Relaxed structures from a DFT study of Ca on Ga's site in Ga2O3 (C2/m)

They can include metastable forms and reference structures, such as a clean host or a free molecule. Learned potentials proposed many of the starting structures, and made any amorphous part.

A periodic cell (CaGa67O102, charge -1), relaxed in HSEsol:
170
Lattice="-3.3306 -4.5281 -11.1936 -1.3762 -12.0749 5.5968 -10.7897 6.0374 -5.5968" pbc="T T T"
Ga -13.42 1.506 -15.138
O -12.953 -4.536 -13.39
O -12.97 -1.511 -13.383
O -12.951 1.514 -13.378
Ga -10.116 -3.03 -12.845
Ga -10.115 -0.012 -12.845
O -9.119 -4.533 -12.572
O -9.137 -1.524 -12.552
Ga -13.308 -6.045 -12.24
Ga -13.316 -3.025 -12.241
Ga -13.311 0.002 -12.231
O -11.431 -6.048 -11.561
O -5.345 -4.526 -11.552
O -11.451 -3.015 -11.562
O -11.447 -0.009 -11.551
O -13.467 -7.551 -10.852
O -7.382 -6.033 -10.856
O -13.482 -4.527 -10.855
O -7.394 -3.03 -10.828
O -13.49 -1.509 -10.845
Ga -11.618 -10.586 -10.174
Ga -11.59 -7.549 -10.152
Ga -11.618 -4.513 -10.179
Ga -5.496 -3.012 -10.164
Ga -11.616 -1.503 -10.162
Ga -11.618 1.511 -10.15
Ga -5.515 -6.036 -10.141
O -9.734 -4.499 -9.889
O -9.686 -7.548 -9.758
O -3.614 -6.039 -9.836
O -9.722 -1.505 -9.835
O -9.73 1.499 -9.823
Ga -8.721 -9.107 -9.573
Ga -8.721 -5.989 -9.577
Ga -8.727 0 -9.551
Ga -8.731 -3.012 -9.539
O -11.999 -9.084 -9.052
O -12 -6.012 -9.054
O -11.969 -12.09 -9.008
O -5.854 -7.545 -8.985
O -5.806 -4.509 -9.023
O -11.969 -3.008 -9.015
O -5.849 -1.51 -9.007
O -11.971 0.003 -9.009
O -11.948 3.028 -9
O -8.12 -9.321 -7.904
O -8.12 -5.776 -7.908
O -8.274 -12.138 -7.775
O -8.272 -2.957 -7.785
O -8.264 0.018 -7.788
Ga -11.587 -9.09 -7.278
Ga -11.586 -6.005 -7.279
Ga -5.415 -4.523 -7.251
Ga -11.494 -3.01 -7.254
Ga -11.498 0.007 -7.252
Ga -5.399 -13.586 -7.244
Ga -5.414 -10.575 -7.249
Ga -5.369 -7.547 -7.217
Ga -5.404 -1.506 -7.245
Ga -11.49 3.021 -7.24
O -4.41 -12.081 -6.968
O -10.529 -10.564 -6.978
O -4.405 -9.077 -6.976
O -10.742 -7.548 -7.023
O -4.402 -6.018 -6.974
O -10.528 -4.531 -6.985
O -4.417 -3.013 -6.961
O -10.513 -1.498 -6.967
O -10.509 1.511 -6.96
O -10.501 4.526 -6.962
Ca -8.622 -7.548 -6.727
Ga -8.612 -13.611 -6.614
Ga -8.605 -10.609 -6.631
Ga -8.604 -4.486 -6.638
Ga -2.539 -3.02 -6.619
Ga -8.613 -1.482 -6.63
Ga -8.61 1.516 -6.635
O -6.726 -1.487 -5.953
O -6.719 -13.603 -5.946
O -6.701 -10.618 -5.933
O -12.853 -9.085 -5.927
O -12.85 -6.006 -5.926
O -6.703 -4.48 -5.94
O -6.73 1.51 -5.949
O -6.562 -7.549 -5.833
O -8.77 -12.118 -5.236
O -8.74 -9.234 -5.171
O -8.741 -5.863 -5.174
O -2.7 -4.533 -5.238
O -8.769 -2.98 -5.249
O -2.686 -1.504 -5.234
O -8.774 0.01 -5.244
O -8.772 3.012 -5.244
Ga -6.876 -12.076 -4.556
Ga -12.959 -7.546 -4.562
Ga -6.891 -6.034 -4.552
Ga -6.885 -3.016 -4.567
Ga -6.894 -0.001 -4.563
Ga -6.903 3.012 -4.56
Ga -6.887 -9.063 -4.55
O -4.973 -15.09 -4.236
O -4.973 -12.091 -4.222
O -4.985 -9.076 -4.193
O -11.052 -7.547 -4.25
O -4.992 -6.024 -4.196
O -11.1 -4.518 -4.229
O -4.989 -3.001 -4.225
O -11.076 -1.516 -4.247
O -4.999 0.005 -4.227
O -11.08 1.51 -4.241
Ga -10.09 -9.08 -3.952
Ga -10.087 -6.016 -3.952
Ga -10.092 -3.023 -3.959
Ga -10.105 -0.003 -3.951
Ga -10.095 3.016 -3.95
Ga -3.981 -13.59 -3.939
Ga -3.997 -10.578 -3.938
Ga -4.026 -7.548 -3.949
Ga -4.017 -4.517 -3.939
Ga -4.005 -1.498 -3.942
O -7.197 -10.587 -3.388
O -7.27 -7.548 -3.39
O -7.199 -4.504 -3.395
O -7.236 -1.508 -3.415
O -7.25 1.502 -3.411
O -3.531 -13.586 -2.172
O -3.541 -10.571 -2.171
O -9.649 -9.059 -2.183
O -3.55 -7.547 -2.185
O -9.641 -6.034 -2.185
O -3.536 -4.518 -2.185
O -9.629 -3.023 -2.198
O -3.536 -1.51 -2.187
O -3.55 1.496 -2.18
Ga -6.775 -1.513 -1.658
Ga -6.767 -10.565 -1.632
Ga -6.78 -7.543 -1.644
Ga -6.762 -4.522 -1.642
O -5.785 -6.037 -1.361
O -11.871 -4.528 -1.365
O -5.789 -12.079 -1.343
O -5.792 -9.05 -1.344
O -5.785 -3.011 -1.331
Ga -3.909 -12.075 -1.017
Ga -3.899 -9.051 -1.032
Ga -9.985 -7.547 -1.049
Ga -3.89 -6.035 -1.041
Ga -9.974 -4.525 -1.041
Ga -3.885 -3.016 -1.034
Ga -3.889 -0.008 -1.033
O -2.029 -9.047 -0.356
O -8.117 -7.557 -0.361
O -2.026 -6.036 -0.36
O -8.097 -4.523 -0.361
O -2.017 -3.015 -0.341
O -10.153 -6.051 0.342
O -4.055 -4.527 0.338
O -4.077 -10.549 0.369
O -4.065 -7.541 0.366
Ga -2.2 -10.563 1.047
Ga -2.184 -7.553 1.03
Ga -2.193 -4.528 1.053
O -6.404 -6.069 1.315
O -6.389 -9.058 1.368
Ga -5.399 -10.558 1.661
Ga -5.395 -7.551 1.661
O -2.53 -12.081 2.192
O -2.54 -9.055 2.191
O -2.483 -6.055 2.172
Ga -2.067 -12.074 3.95
